Relaxed surfaces of LaSiRu2 (I41/amd)

Miller indices refer to the conventional cell with roughly a = 4.3 Å, c = 32.5 Å. A slab's termination, or an adsorbate's site, needn't be the most stable one. Unless it was free, the lattice is the bulk crystal's, which may come from another functional.

A (001) slab (4 La, 8 Ru and 4 Si atoms), relaxed in RPBE with the first 9 atoms held:
16
Lattice="4.3429 0 0 0 4.3429 0 0 0 30.9459" pbc="T T F"
La 0 1.086 11.329
Ru 2.171 3.257 12.576
Ru 0 3.257 13.579
La 2.171 1.086 14.827
Si 0 3.257 16.119
Ru 0 1.086 17.227
Ru 2.171 3.257 17.227
Si 2.171 1.086 18.335
La 0 3.257 19.628
Si 0 1.086 7.995
Ru 2.171 1.086 8.911
Ru 0 3.257 8.931
Si 2.171 3.257 10.007
Ru 2.171 1.086 20.922
Ru 2.171 3.257 21.913
La 0 1.086 22.952

A (001) slab with N added as an adsorbate (8 La, 1 N, 16 Ru and 8 Si atoms), relaxed in RPBE with the first 26 atoms held:
33
Lattice="4.3429 4.3429 0 -4.3429 4.3429 0 0 0 30.9459" pbc="T T F"
Si 0 1.086 6.745
Si 0 5.429 6.745
Ru 0 3.257 7.681
Ru -2.171 5.429 7.661
Ru 2.171 5.429 7.661
Ru 0 7.6 7.681
Si -2.171 3.257 8.757
Si 2.171 3.257 8.757
La 0 1.086 10.079
La 0 5.429 10.079
Ru -2.171 3.257 11.326
Ru 2.171 3.257 11.326
Ru 0 3.257 12.329
Ru 0 7.6 12.329
La -2.171 5.429 13.577
La 2.171 5.429 13.577
Si 0 3.257 14.869
Si 0 7.6 14.869
Ru 0 1.086 15.977
Ru -2.171 3.257 15.977
Ru 2.171 3.257 15.977
Ru 0 5.429 15.977
Si -2.171 5.429 17.085
Si 2.171 5.429 17.085
La 0 3.257 18.378
La 0 7.6 18.378
Ru -2.171 5.429 19.709
Ru 2.171 5.429 19.709
Ru -1.819 3.257 20.746
Ru 1.819 3.257 20.746
N 0 3.257 21.557
La 0 0.899 21.832
La 0 5.615 21.832

A (001) slab with N added as an adsorbate (8 La, 1 N, 16 Ru and 8 Si atoms), relaxed in RPBE with the first 26 atoms held:
33
Lattice="4.3429 4.3429 0 -4.3429 4.3429 0 0 0 30.9459" pbc="T T F"
Si 0 1.086 6.745
Si 0 5.429 6.745
Ru 0 3.257 7.681
Ru -2.171 5.429 7.661
Ru 2.171 5.429 7.661
Ru 0 7.6 7.681
Si -2.171 3.257 8.757
Si 2.171 3.257 8.757
La 0 1.086 10.079
La 0 5.429 10.079
Ru -2.171 3.257 11.326
Ru 2.171 3.257 11.326
Ru 0 3.257 12.329
Ru 0 7.6 12.329
La -2.171 5.429 13.577
La 2.171 5.429 13.577
Si 0 3.257 14.869
Si 0 7.6 14.869
Ru 0 1.086 15.977
Ru -2.171 3.257 15.977
Ru 2.171 3.257 15.977
Ru 0 5.429 15.977
Si -2.171 5.429 17.085
Si 2.171 5.429 17.085
La 0 3.257 18.378
La 0 7.6 18.378
Ru 2.121 5.402 19.651
Ru -2.223 5.455 19.651
Ru -2.242 3.258 20.604
Ru 2.124 3.257 20.776
La -0.085 1.21 21.809
La -0.087 5.309 21.809
N 1.018 3.26 22.27

A (001) slab (8 La, 16 Ru and 8 Si atoms), relaxed in RPBE with the first 26 atoms held:
32
Lattice="4.3429 4.3429 0 -4.3429 4.3429 0 0 0 30.9459" pbc="T T F"
Si 0 1.086 6.745
Si 0 5.429 6.745
Ru 0 3.257 7.681
Ru -2.171 5.429 7.661
Ru 2.171 5.429 7.661
Ru 0 7.6 7.681
Si -2.171 3.257 8.757
Si 2.171 3.257 8.757
La 0 1.086 10.079
La 0 5.429 10.079
Ru -2.171 3.257 11.326
Ru 2.171 3.257 11.326
Ru 0 3.257 12.329
Ru 0 7.6 12.329
La -2.171 5.429 13.577
La 2.171 5.429 13.577
Si 0 3.257 14.869
Si 0 7.6 14.869
Ru 0 1.086 15.977
Ru -2.171 3.257 15.977
Ru 2.171 3.257 15.977
Ru 0 5.429 15.977
Si -2.171 5.429 17.085
Si 2.171 5.429 17.085
La 0 3.257 18.378
La 0 7.6 18.378
Ru -2.171 5.429 19.676
Ru 2.171 5.429 19.676
Ru -2.178 3.257 20.663
Ru 2.178 3.257 20.663
La 0 1.092 21.703
La 0 5.422 21.703
